Relaxed structures from a DFT study of one impact of a neutral 25 eV Ar atom on initially bare Si(100), with buckled dimers (p(2×2)), after adding 10.2 Cl per nm²; incident along the normal, aimed at a point 0.1 Å from the middle of the widest gap between the top atoms, on a line that passes 0.29 Å from Cl 1.1 Å below the top and 0.60 Å from Si 3.0 Å below the top

They can include metastable forms, forms that only their symmetry keeps from distorting, and reference structures, such as a clean host or a free molecule. Many lattices were held, and may come from another functional. Learned potentials proposed many of the starting structures, and made any amorphous part.

A slab after an impact (24 Cl, 32 H and 144 Si atoms), relaxed in r2SCAN with the first 64 atoms held:
200
Lattice="10.8715 10.8715 0 -10.8715 10.8715 0 0 0 29.7" pbc="T T F"
H -1.903 3.509 2
H 3.515 3.532 2.007
H -0.791 4.621 2
H 4.622 4.638 2.007
H -4.622 6.233 2.007
H 0.791 6.251 2
H -3.515 7.339 2.007
H 1.903 7.362 2
H -7.338 8.945 2
H 3.533 8.945 2
H -1.92 8.968 2.007
H 8.951 8.968 2.007
H -6.227 10.056 2
H -0.814 10.074 2.007
H 4.644 10.056 2
H 10.057 10.074 2.007
H -10.057 11.669 2.007
H -4.644 11.687 2
H 0.814 11.669 2.007
H 6.227 11.687 2
H -8.951 12.775 2.007
H -3.533 12.798 2
H 1.92 12.775 2.007
H 7.338 12.798 2
H -1.903 14.381 2
H 3.515 14.404 2.007
H -0.791 15.492 2
H 4.621 15.51 2.007
H -4.622 17.105 2.007
H 0.791 17.123 2
H -3.515 18.211 2.007
H 1.903 18.234 2
Si 0 0 2.928
Si -2.718 2.718 2.928
Si 2.718 2.718 2.928
Si -5.436 5.436 2.928
Si 0 5.436 2.928
Si 5.436 5.436 2.928
Si -8.154 8.154 2.928
Si -2.718 8.154 2.928
Si 2.718 8.154 2.928
Si 8.154 8.154 2.928
Si -5.436 10.872 2.928
Si 0 10.872 2.928
Si 5.436 10.872 2.928
Si -2.718 13.589 2.928
Si 2.718 13.589 2.928
Si 0 16.307 2.928
Si -1.359 1.359 4.287
Si -4.077 4.077 4.287
Si 1.359 4.077 4.287
Si -6.795 6.795 4.287
Si -1.359 6.795 4.287
Si 4.077 6.795 4.287
Si -9.513 9.513 4.287
Si -4.077 9.513 4.287
Si 1.359 9.513 4.287
Si 6.795 9.513 4.287
Si -6.795 12.231 4.287
Si -1.359 12.231 4.287
Si 4.077 12.231 4.287
Si -4.077 14.948 4.287
Si 1.359 14.948 4.287
Si -1.359 17.666 4.287
Si 0.018 2.718 5.646
Si -2.707 5.436 5.638
Si -5.434 8.16 5.641
Si -0.001 8.156 5.634
Si 5.428 8.169 5.65
Si -8.143 10.876 5.646
Si 2.718 10.88 5.626
Si 8.159 10.861 5.648
Si 0.006 13.595 5.646
Si 5.454 13.558 5.622
Si -2.726 16.321 5.623
Si 2.709 16.3 5.637
Si -0.057 19.055 5.59
Si 2.72 5.434 5.656
Si -2.717 10.859 5.653
Si -5.426 13.568 5.652
Si 1.236 17.655 6.887
Si -1.327 4.102 6.991
Si -4.067 6.802 6.985
Si 1.372 6.843 6.997
Si 6.791 6.79 6.985
Si -6.773 9.523 7.007
Si -1.348 9.505 7.01
Si 4.087 9.571 7
Si -9.483 12.234 7.013
Si -4.101 12.173 7.029
Si 1.373 12.221 6.992
Si 6.795 12.207 7.005
Si -6.787 14.922 7.006
Si 4.065 14.88 6.96
Si -1.368 14.972 6.968
Si -1.343 20.391 7.02
Si 2.559 19.059 8.15
Si -2.667 2.685 8.291
Si 5.424 5.439 8.341
Si 0.041 5.471 8.349
Si 2.711 8.252 8.343
Si -2.728 13.602 8.276
Si 5.485 16.209 8.265
Si -2.72 19.013 8.339
Si -2.697 8.13 8.375
Si -10.82 10.874 8.377
Si 0.021 10.877 8.359
Si 5.433 10.888 8.423
Si -8.096 13.544 8.402
Si 2.757 13.52 8.384
Si -0.031 16.329 8.359
Si -5.443 10.839 8.496
Si 3.709 17.341 9.229
Si 4.066 6.875 9.634
Si -1.304 12.335 9.617
Si 1.353 14.903 9.636
Si 6.831 14.855 9.646
Si -1.318 1.368 9.688
Si 1.415 4.096 9.659
Si -1.332 6.808 9.735
Si 6.81 9.484 9.707
Si -4.065 14.919 9.656
Si -1.35 17.725 9.748
Si -9.395 9.587 9.763
Si -3.913 9.556 9.8
Si 1.404 9.614 9.794
Si -6.767 12.231 9.914
Si 4.105 12.233 9.885
Cl -6.542 8.141 10.416
Si 0.071 2.744 10.987
Si -2.686 5.329 10.972
Si 2.748 5.501 10.975
Si 8.184 10.842 11.002
Si -2.65 11.055 10.974
Si 0.023 13.627 11.013
Si -2.746 16.292 11.006
Si 2.675 16.253 10.976
Si 0.052 19.15 11.033
Si 5.435 8.142 11.068
Si 0.022 8.218 11.078
Si 5.542 13.607 11.197
Si -5.362 13.655 11.189
Si 2.738 10.905 11.339
Si -8.086 10.915 11.401
Si -4.791 8.486 11.766
Si -4.416 6.201 12.245
Si 4.609 15.568 12.206
Si -4.551 17.145 12.193
Si -1.429 3.923 12.348
Si 4.571 4.673 12.267
Si -1.205 9.815 12.289
Si -1.407 14.934 12.337
Si 1.34 17.688 12.317
Si 1.274 6.732 12.368
Si 9.768 9.817 12.371
Si 6.887 12.116 12.483
Si -4.015 12.226 12.517
Si 1.326 1.616 12.593
Si 4.071 9.282 12.596
Si 1.422 12.554 12.597
Si -6.629 9.485 12.928
Cl -2.597 8.738 13.468
Cl -2.135 19.272 13.512
Si 0.09 5.13 13.588
Si 0.159 16.086 13.577
Si -0.426 11.549 13.699
Si 8.76 12.95 13.668
Si -2.208 13.179 13.67
Si 2.921 7.492 13.82
Si 5.433 10.787 13.807
Si 2.98 18.421 13.832
Si -0.299 0.514 13.923
Si 1.762 3.559 14.115
Si -5.39 11.073 14.11
Si 1.825 14.504 14.093
Cl -3.875 5.937 14.234
Cl -4.15 17.167 14.237
Si 3.674 16.062 14.302
Si 3.603 5.14 14.351
Cl 4.132 12.141 14.696
Cl -6.6 12.541 14.881
Cl -0.57 6.024 15.334
Cl 6.424 9.947 15.384
Cl -0.507 16.821 15.379
Cl -2.691 2.752 15.543
Cl 2.275 8.448 15.534
Cl 2.161 19.307 15.511
Cl -0.306 10.771 15.599
Cl -2.664 13.744 15.594
Cl -4.372 10.344 15.733
Cl 1.277 2.805 15.99
Cl 1.382 13.72 15.955
Si 4.334 16.145 16.58
Si 4.228 5.294 16.658
Cl -5.381 6.898 17.016
Cl 5.327 6.954 17.116
Cl 5.249 14.467 17.256
Cl -5.656 14.561 17.435
Cl 2.616 16.42 17.646
Cl 2.479 5.513 17.688
